Relaxed structures: amorphous Si66Zr19Mg15 oxynitride with 35% N

A learned potential made each cell by melting and quenching, and DFT then relaxed it at 0 K.

A cell of the glass, with its volume free (Mg6N22O41Si26Zr8), relaxed in r2SCAN+rVV10:
103
Lattice="10.7229 0 0 0 10.7229 0 0 0 10.7229" pbc="T T T"
Si 9.265 1.183 0.143
N 0.038 1.926 0.128
N 1.495 9.917 0.128
O 6.222 2.154 0.323
Si 5.973 3.793 0.33
N 0.447 4.98 0.324
Zr 5.218 9.038 0.27
O 9.162 10.188 0.379
Zr 2.725 4.854 0.533
Si 10.067 6.215 0.675
O 2.595 7.378 0.721
N 7.327 8.16 0.747
O 0.069 7.715 0.781
Mg 1.815 1.119 0.992
Si 0.35 3.368 1.003
O 2.026 3.116 1.17
O 6.662 10.466 1.419
Si 8.091 9.484 1.509
N 8.448 1.67 1.616
Si 6.767 1.398 1.658
O 4.975 7.56 1.739
Mg 0.06 9.703 1.664
O 3.883 10.022 1.653
N 6.353 4.548 1.821
O 9.007 6.086 1.915
Zr 6.901 6.631 2.072
Si 3.413 7.296 2.188
N 3.289 5.603 2.384
N 10.388 3.491 2.504
N 9.148 9.275 2.751
N 1.366 0.098 2.86
N 6.053 1.976 3.037
Si 9.234 2.403 2.955
Si 2.935 10.113 2.991
Si 6.419 3.602 3.28
Mg 9.584 5 3.437
N 2.902 8.373 3.469
O 8.097 3.501 3.774
Si 3.777 4.799 3.786
O 3.639 0.609 3.95
O 9.846 1.346 4.029
O 6.756 7.198 3.975
O 2.958 3.403 4.063
N 5.365 4.464 4.312
Si 0.535 0.507 4.372
Si 9.363 9.173 4.411
Mg 5.544 0.829 4.546
O 1.064 6.662 4.661
Si 3.051 1.936 4.815
O 3.605 6.18 4.794
Si 2.482 7.444 4.895
N 9.24 7.443 4.867
O 8.061 10.015 4.954
N 0.069 9.768 5.168
N 1.529 1.531 5.386
O 9.951 4.911 5.356
Si 7.649 7.145 5.358
Si 10.443 6.46 5.583
O 5.537 10.076 5.667
O 4.341 2.054 5.875
O 7.301 5.685 5.989
Zr 5.249 5.551 6.127
Si 7.003 9.83 6.176
O 6.914 2.471 6.252
O 2.518 8.088 6.381
Zr 8.716 3.498 6.462
O 7.266 8.238 6.517
Si 5.491 2.528 7.007
O 3.228 5.46 7.039
O 10.67 6.901 7.101
N 9.698 1.726 7.164
O 5.063 7.357 7.235
Zr 0.443 9.121 7.347
O 7.378 0.144 7.353
Zr 0.97 1.863 7.383
O 5.336 4.091 7.409
O 0.946 4.081 7.584
Si 8.808 0.507 8.041
Si 2.455 4.455 8.004
N 1.639 0.061 8.093
N 8.898 4.5 8.121
Zr 3.141 7.336 8.303
N 9.528 9.696 8.256
O 5.189 1.768 8.427
O 2.915 2.923 8.358
Mg 10.681 5.559 8.581
O 7.285 6.74 8.605
Si 5.96 7.645 8.564
N 1.324 7.866 9.005
Si 8.02 5.403 9.157
O 6.402 9.084 9.16
O 2.451 5.474 9.28
O 3.706 9.341 9.394
O 8.426 1.248 9.481
Si 4.068 2.368 9.457
Mg 8.382 8.59 9.546
Si 2.467 10.434 9.514
O 4.861 7.162 9.712
O 9.19 6.361 9.989
O 3.236 1.114 10.15
O 6.981 4.612 10.071
N 4.366 3.729 10.448
Si 1.391 8.261 10.619

A cell of the glass, with its volume free (Mg6N22O41Si27Zr7), relaxed in r2SCAN+rVV10:
103
Lattice="10.8243 0 0 0 10.8243 0 0 0 10.8243" pbc="T T T"
O 4.288 4.735 0.122
Si 0.872 0.308 0.335
Si 0.144 4.994 0.35
Mg 9.978 8.059 0.353
O 8.668 2.296 0.51
O 1.631 4.401 0.561
N 2.441 10.471 0.619
O 4.586 2.153 0.725
N 7.401 9.187 0.869
Si 5.904 10.09 0.859
Si 3.083 9.001 1.214
Si 3.067 4.684 1.261
O 4.677 9.224 1.463
O 3.209 6.201 1.749
O 0.115 0.52 1.797
O 10.079 4.786 1.799
O 6.204 0.514 1.852
N 9.062 7.269 2.114
Si 5.378 1.877 2.157
Zr 8.414 3.012 2.257
O 6.46 3.057 2.335
O 3.248 3.611 2.381
Si 8.096 8.599 2.358
N 2.526 8.488 2.749
O 9.116 9.775 2.837
Si 9.388 5.884 2.92
Si 10.04 0.21 3.097
Si 3.035 6.936 3.176
O 4.539 1.602 3.502
O 8.269 4.772 3.51
O 7.016 8.434 3.547
N 9.027 1.514 3.585
O 1.902 5.993 3.923
Mg 2.567 3.845 4.078
O 4.382 6.506 4.052
Mg 2.269 9.74 4.315
O 10.169 6.038 4.357
O 0.194 10.555 4.409
O 6.847 0.011 4.694
Si 7.985 1.171 4.941
Si 6.703 9.211 4.914
O 4.318 3.92 4.964
Si 0.766 5.691 5.081
Si 4.669 5.494 5.298
O 5.21 8.874 5.335
Zr 4.886 1.938 5.399
N 7.023 2.493 5.399
N 1.1 4.073 5.362
N 3.316 0.272 5.554
Zr 8.005 4.244 5.579
O 2.601 8.502 5.83
N 6.264 5.381 5.909
Si 10.591 0.141 6
O 9.023 0.56 6.061
O 7.669 8.806 6.141
N 0.789 1.446 6.369
O 3.453 5.883 6.41
N 0.904 6.711 6.439
Si 0.391 3.127 6.521
O 9.63 3.468 6.506
Si 2.42 1.068 6.77
O 3.351 2.425 6.836
Zr 4.151 9.625 6.783
Si 2.522 7.242 6.882
N 10.794 9.712 7.152
Si 10.76 7.884 7.262
O 5.588 0.125 7.445
Si 6.411 5.472 7.597
N 9.252 7.297 7.577
Si 7.744 8.082 7.606
O 3.761 7.902 7.901
Mg 3.12 4.131 7.971
O 7.778 4.595 7.961
O 1.113 3.41 8.05
N 6.467 7.06 8.095
N 2.452 10.806 8.199
O 5.059 4.927 8.359
N 1.266 8.088 8.468
Si 1.042 9.811 8.596
O 9.965 1.785 8.78
Si 6.436 10.714 8.835
O 7.552 1.08 8.885
N 7.521 9.303 8.89
Mg 9.239 10.752 8.882
Mg 9.329 5.874 9.002
O 2.6 5.893 9.072
O 3.944 2.741 9.281
Si 0.339 2.73 9.395
Zr 4.617 6.704 9.351
Zr 8.278 2.903 9.465
Si 1.709 7.069 9.81
N 10.174 4.094 9.94
Zr 3.377 0.868 10.016
N 0.049 10.042 10.046
N 5.35 10.623 10.129
O 6.491 3.471 10.17
O 8.49 7.138 10.233
Si 7.271 8.162 10.297
N 1.335 1.757 10.363
Si 4.937 3.336 10.413
N 0.347 6.581 10.635
O 5.829 7.487 10.63
O 2.888 7.92 10.67

A cell of the glass, with its volume free (Mg6N22O41Si26Zr8), relaxed in r2SCAN+rVV10:
103
Lattice="10.7492 0 0 0 10.7492 0 0 0 10.7492" pbc="T T T"
O 1.395 9.515 0.062
O 0.693 3.32 0.694
N 5.361 3.569 0.842
N 8.815 3.805 0.84
Si 4.698 8.225 0.837
Mg 7.974 9.811 0.785
O 9.068 0.704 0.898
O 3.409 7.206 0.925
Si 2.279 3.378 0.999
O 0.614 7.305 0.994
O 0.992 0.734 1.251
Mg 7.051 4.684 1.283
O 2.349 4.967 1.356
O 5.988 7.432 1.393
O 5.399 1.097 1.592
Si 10.216 3.754 1.691
N 4.024 9.48 1.735
Si 10.245 0.921 1.986
O 8.726 7.088 2.011
Zr 1.974 8.819 2.017
Si 4.739 2.575 2.107
Si 3.151 6.065 2.097
Si 10.294 6.759 2.111
N 3.048 2.461 2.204
O 10.533 5.196 2.465
Si 5.128 10.502 2.531
N 10.322 2.419 2.837
N 6.684 9.796 2.811
O 10.15 10.384 3.024
O 4.244 5.343 3.063
O 6.935 5.338 3.074
Zr 7.027 7.476 3.096
O 2.495 7.068 3.206
O 0.065 7.867 3.258
N 5.511 2.986 3.636
Si 5.615 4.703 3.732
Mg 2.441 1.256 3.761
O 1.904 9.969 3.751
O 4.432 0.319 3.896
Si 10.148 9.12 4.048
O 8.531 8.834 4.227
O 5.519 7.142 4.303
Si 7.363 10.081 4.373
Si 10.677 2.632 4.499
O 8.028 0.746 4.755
O 1.051 3.809 4.785
O 0.704 1.329 5.114
Zr 3.68 6.694 5.051
O 9.277 2.952 5.263
Si 5.484 2.868 5.403
N 5.481 4.674 5.428
Si 1.908 9.475 5.384
N 3.336 8.59 5.492
N 0.223 9.062 5.549
N 6.382 9.514 5.656
Zr 4.525 10.439 5.912
Si 8.363 1.813 6.006
O 4.271 1.947 5.998
O 7.344 6.879 6.188
Si 1.468 4.239 6.328
N 2.605 5.472 6.445
N 6.83 2.483 6.477
Si 6.139 5.8 6.523
N 2.366 10.584 6.638
Si 7.214 8.449 6.688
O 8.656 9.131 6.797
O 0.034 4.821 6.891
O 4.901 6.744 7.017
Si 10.198 8.813 7.079
N 9.267 1.167 7.28
O 1.743 2.878 7.259
Zr 0.662 0.983 7.414
O 10.078 7.268 7.74
O 6.718 4.913 7.752
N 4.697 10.264 8.017
Mg 3.439 2.181 8.099
Si 6.621 3.256 8.053
Si 10.607 5.754 8.156
O 6.684 8.38 8.246
Si 2.996 10.007 8.235
Zr 3.137 6.458 8.285
N 0.159 9.716 8.271
O 2.711 8.451 8.613
N 5.175 2.902 8.87
O 1.164 6.21 9.017
Si 5.899 9.656 9.049
N 2.414 0.592 9.15
N 7.859 2.883 9.198
O 9.614 5.079 9.189
Zr 8.794 0.993 9.277
Mg 6.14 6.585 9.34
O 0.043 1.226 9.614
N 4.363 5.569 9.578
Zr 0.143 8.204 9.782
N 6.957 10.705 9.844
Si 8.477 4.298 10.031
Si 4.531 3.976 10.093
O 5.147 8.54 10.065
O 3.016 3.262 10.275
O 7.311 5.421 10.264
Si 1.257 0.386 10.373
Mg 6.113 1.789 10.496
O 9.229 8.734 10.488

A cell of the glass, with its volume free (Mg6N22O41Si27Zr7), relaxed in r2SCAN+rVV10:
103
Lattice="10.8693 0 0 0 10.8693 0 0 0 10.8693" pbc="T T T"
Zr 1.526 9.752 0.111
N 3.717 9.917 0.128
O 8.325 8.712 0.338
Si 2.868 2.516 0.794
Si 5.556 6.171 0.85
Mg 5.79 2.663 1.117
O 1.401 1.998 1.219
Si 4.532 10.77 1.301
N 6.179 0.25 1.359
O 4.002 1.495 1.394
O 8.946 3.86 1.351
O 7.123 6.5 1.391
O 3.018 3.977 1.45
Mg 9.713 2.041 1.684
Si 8.032 7.853 1.698
O 8.543 0.505 1.953
N 0.95 10.358 2.053
N 4.579 6.129 2.257
O 9.347 7.127 2.321
Si 1.09 1.128 2.6
Si 3.987 4.584 2.593
Si 7.193 10.694 2.63
Zr 9.182 5.246 2.806
N 7.422 8.972 2.823
O 4.093 10.09 2.758
O 5.227 3.524 2.855
O 1.247 7.578 3.018
Si 0.853 9.104 3.271
N 10.732 1.947 3.365
O 2.452 1.297 3.492
O 10.861 4.667 3.905
Si 3.117 10.718 3.88
O 3.145 4.773 3.98
O 10.303 9.339 4.071
Zr 4.328 6.89 4.225
O 2.015 9.657 4.322
N 7.917 5.003 4.369
N 6.697 10.78 4.367
Mg 6.164 3.935 4.537
Mg 1.232 6.243 4.477
Si 7.123 9.087 4.494
Si 10.855 3.085 4.557
O 5.958 8.015 4.942
O 3.968 0.395 5.081
Mg 3.334 3 5.096
O 5.263 5.59 5.436
Si 5.515 0.624 5.497
O 1.31 2.854 5.529
O 8.334 8.417 5.472
O 9.554 3.131 5.554
N 2.944 7.116 5.644
Si 10.012 8.787 5.568
N 5.414 2.365 5.718
Si 8.581 4.379 5.875
N 0.255 7.596 6.012
Zr 7.026 6.517 6.198
O 8.993 5.852 6.567
Si 1.845 8.039 6.603
O 2.965 4.207 6.75
O 10.198 9.92 6.696
N 7.209 4.173 6.834
O 2.462 9.55 6.823
N 5.398 10.444 6.875
O 0.327 4.707 7.03
Si 1.47 3.612 7.055
Si 6.039 3.014 7.19
O 7.88 10.803 7.154
Zr 3.883 6.074 7.4
Si 3.863 9.944 7.627
O 5.998 6.516 7.827
Si 9.366 10.774 7.776
O 10.03 1.367 7.86
Si 6.509 0.168 8
Zr 10.591 6.356 7.984
N 1.809 7.096 8.01
O 3.526 0.609 8.208
O 6.488 1.807 8.154
O 5.109 3.958 8.261
N 1.353 2.583 8.368
N 4.2 8.573 8.523
O 9.126 7.567 8.802
Mg 6.832 5.087 8.983
Si 2.533 1.537 9.056
Si 0.057 1.678 9.2
N 3.319 5.479 9.331
N 9.254 10.268 9.382
O 6.476 10.562 9.526
O 8.566 4.59 9.588
Si 2.015 6.508 9.598
Si 4.276 4.173 9.742
N 1.292 0.564 9.79
O 0.559 5.855 9.82
Si 9.416 8.687 9.927
N 3.437 2.668 10.069
Si 4.096 8.467 10.168
N 9.797 2.091 10.436
Si 8.687 3.38 10.591
O 2.561 7.744 10.575
O 0.026 8.526 10.558
Zr 7.918 0.412 10.726
O 7.331 2.425 10.829
N 5.528 4.68 10.825
O 5.232 7.514 10.856

A cell of the glass, with its volume free (Mg6N22O41Si26Zr8), relaxed in r2SCAN+rVV10:
103
Lattice="10.8439 0 0 0 10.8439 0 0 0 10.8439" pbc="T T T"
O 7.589 6.198 0.038
O 6.378 3.507 0.13
O 0.19 3.585 0.201
N 10.423 0.567 0.263
Mg 4.75 4.529 0.359
O 0.653 6.157 0.388
O 5.738 0.9 0.894
O 7.835 9.924 1.002
Zr 6.212 7.309 1.072
N 1.321 9.285 1.071
Si 6.258 10.285 1.235
Si 3.093 2.894 1.544
N 5.246 9.065 1.528
O 4.837 6.069 1.724
Mg 3.246 9.746 1.695
O 8.276 1.553 1.751
Si 9.823 1.022 1.867
O 2.682 1.329 1.923
Si 0.427 3.65 1.867
O 4.614 3.307 2.047
Si 0.106 6.438 1.954
Zr 6.65 2.68 2.142
N 2.05 4.048 2.139
N 9.828 7.679 2.286
N 10.294 4.932 2.464
N 10.662 2.275 2.595
N 7.334 4.509 2.811
Mg 2.972 5.723 2.824
O 1.442 6.954 2.783
O 10.087 10.566 2.786
O 7.103 7.492 2.92
Zr 0.547 9.07 2.853
Si 8.929 4.726 3.471
Si 8.695 7.682 3.526
Si 2.692 0.951 3.557
N 2.44 10.099 3.661
O 4.26 1.239 3.781
Zr 6.184 5.833 4.018
N 6.716 1.985 4.204
O 1.847 1.979 4.431
N 8.741 6.183 4.361
O 4.048 6.04 4.534
O 5.83 10.198 4.551
Si 5.489 0.956 4.74
Zr 10.716 2.228 4.715
N 8.765 8.932 4.693
N 9.043 3.655 4.847
O 0.636 9.037 5.175
Si 7.514 3.014 5.251
Si 2.224 9.642 5.327
O 6.693 4.469 5.575
O 6.714 7.031 5.603
Si 10.018 9.698 5.605
N 10.151 0.559 5.662
O 2.982 8.207 5.677
Zr 6.909 9.131 5.77
Si 3.255 6.616 5.87
O 1.934 5.715 6.217
Zr 8.292 5.685 6.277
N 2.362 0.096 6.37
N 5.076 1.304 6.364
O 0.598 3.384 6.428
O 7.639 2.383 6.77
O 10.312 5.839 7.036
O 7.298 10.791 6.973
Si 0.809 4.858 7.078
Si 3.619 0.858 7.18
O 4.177 6.442 7.207
O 9.687 9.247 7.164
Si 6.476 1.329 7.332
Mg 1.113 1.573 7.287
Mg 9.157 0.392 7.431
O 5.933 8.638 7.485
N 3.053 2.267 8.156
N 7.98 6.868 8.197
Mg 9.949 7.651 8.236
N 4.038 10.638 8.434
O 10.461 1.47 8.48
Si 6.648 7.842 8.624
O 7.421 4.412 8.779
N 1.309 4.582 8.785
Si 4.026 6.662 8.79
N 6.186 1.826 8.918
Si 2.79 3.648 9.149
O 3.107 7.967 9.159
Si 3.004 9.635 9.326
O 1.359 9.933 9.295
O 8.506 0.168 9.407
O 3.779 5.148 9.43
O 9.759 5.507 9.548
Si 8.157 5.707 9.47
O 5.478 7.017 9.505
Si 7.142 3.021 9.64
Si 9.646 1.374 9.838
O 7.197 8.782 9.85
Zr 4.38 1.223 9.946
O 8.666 2.623 10.063
Si 0.308 4.947 10.169
O 9.913 8.938 10.152
Si 8.455 9.684 10.336
N 3.288 2.979 10.661
Si 0.445 9.916 10.685
O 3.531 10.311 10.73

A cell of the glass, with its volume free (Mg6N22O41Si26Zr8), relaxed in r2SCAN+rVV10:
103
Lattice="10.8284 0 0 0 10.8284 0 0 0 10.8284" pbc="T T T"
O 7.907 4.322 0.029
N 4.062 8.236 0.148
Si 7.374 2.686 0.184
O 2.183 10.162 0.213
O 2.7 3.732 0.314
Si 7.767 5.819 0.742
Si 4.819 1.219 0.92
O 8.748 2.197 0.928
O 9.107 6.66 0.86
N 0.485 7.807 1.021
Si 5.293 9.081 1.01
N 5.977 2.499 1.12
Si 0.867 6.128 1.297
Zr 2.386 8.602 1.437
Mg 4.474 6.149 1.463
O 2.442 6.37 1.629
Si 3.083 3.397 1.769
Zr 9.553 8.803 1.759
O 5.207 10.635 1.787
O 3.604 1.809 1.928
N 6.737 5.778 2.036
O 0.023 5.107 2.234
O 9.145 10.765 2.194
N 5.184 8.014 2.37
O 7.684 8.539 2.446
Si 9.013 1.575 2.459
N 4.224 4.432 2.721
Si 6.638 7.317 2.841
Mg 7.024 10.496 2.925
Zr 6.225 3.379 3.005
N 10.316 2.35 3.14
N 1.95 3.504 3.095
Si 0.261 3.804 3.192
O 2.237 9.509 3.163
N 7.595 1.694 3.414
O 10.304 8.478 3.645
Si 2.982 4.644 3.869
Mg 3.375 1.947 4.061
O 5.279 2.253 4.329
O 7.656 4.44 4.35
O 2.097 5.901 4.358
O 7.084 7.038 4.408
O 1.828 0.917 4.582
Si 2.247 10.194 4.595
N 10.653 4.514 4.769
O 6.369 10.423 4.773
Mg 0.072 1.703 5.064
Si 10.577 8.54 5.217
O 3.739 10.073 5.21
O 3.36 3.782 5.251
Si 9.075 4.114 5.322
Si 7.132 5.748 5.346
Zr 6.955 1.497 5.51
Si 0.864 5.732 5.469
O 1.161 9.472 5.584
N 9.031 2.51 5.827
Si 5.225 9.962 5.827
N 0.267 7.16 6.025
O 9.458 9.404 6.033
N 5.599 5.684 6.129
O 5.61 8.461 6.28
N 8.419 5.326 6.411
O 3.311 7.235 6.377
O 6.218 3.037 6.662
Si 2.686 3.837 6.729
Si 4.846 7.128 6.7
O 1.603 5.028 6.784
O 1.915 2.431 6.916
O 5.356 0.24 7.007
Si 5.541 4.325 7.253
Zr 1.797 8.14 7.382
N 7.893 0.777 7.462
Si 9.04 2.028 7.476
O 3.948 4.16 7.753
N 10.466 1.182 7.854
Zr 9.32 10.035 7.913
Si 8.276 4.989 8.072
Si 1.065 1.994 8.31
O 0.096 8.768 8.337
O 8.902 3.46 8.369
O 7.434 9.124 8.388
N 6.581 4.982 8.484
O 4.928 7.155 8.466
N 3.249 9.45 8.548
Zr 6.202 0.207 8.912
O 9.302 5.875 8.971
O 2.021 0.99 9.066
O 0.877 3.409 9.06
N 2.165 7.013 9.121
Si 3.525 8.01 9.415
Si 5.763 6.063 9.478
O 7.109 1.844 9.686
Mg 2.309 4.925 9.726
Si 2.996 10.728 9.714
Zr 10.58 7.385 9.841
Mg 10.136 4.14 9.923
Si 7.587 8.626 9.961
N 4.463 0.711 10.166
O 7.017 6.908 10.247
N 9.196 8.915 10.307
O 4.683 5.498 10.453
O 0.547 5.497 10.641
N 6.438 9.567 10.67
